Relaxed crystal structures

ScBeC (P63/mmc), relaxed in PBE:
{"group": "P6_3/mmc", "cell": {"a": 3.185, "c": 6.957}, "sites": [["Sc", "2a", 0, 0, 0], ["Be", "2c", "1/3", "2/3", 0.25], ["C", "2d", "1/3", "2/3", 0.75]]}

Sc3N2H2 (R-3m), relaxed in PBE:
{"group": "R-3m", "cell": {"a": 3.235, "c": 23.954}, "sites": [["Sc", "3a", 0, 0, 0], ["Sc", "6c", 0, 0, 0.2279], ["N", "6c", 0, 0, 0.3882], ["H", "6c", 0, 0, 0.1418]]}

Sc2NH (R-3m), relaxed in PBE:
{"group": "R-3m", "cell": {"a": 3.244, "c": 15.504}, "sites": [["Sc", "6c", 0, 0, 0.2578], ["N", "3a", 0, 0, 0], ["H", "3b", 0, 0, 0.5]]}

Sc3H2CO (R3m), relaxed in PBE:
{"group": "R3m", "cell": {"a": 3.285, "c": 24.236}, "sites": [["Sc", "3a", 0, 0, 0], ["Sc", "3a", 0, 0, 0.7693], ["Sc", "3a", 0, 0, 0.2219], ["C", "3a", 0, 0, 0.3832], ["O", "3a", 0, 0, 0.6056], ["H", "3a", 0, 0, 0.1409], ["H", "3a", 0, 0, 0.8589]]}

Sc2BNH (R-3m), relaxed in PBE:
{"group": "R-3m", "cell": {"a": 3.196, "c": 34.785}, "sites": [["Sc", "6c", 0, 0, 0.0511], ["Sc", "6c", 0, 0, 0.2096], ["B", "6c", 0, 0, 0.3325], ["N", "6c", 0, 0, 0.4224], ["H", "6c", 0, 0, 0.1496]]}
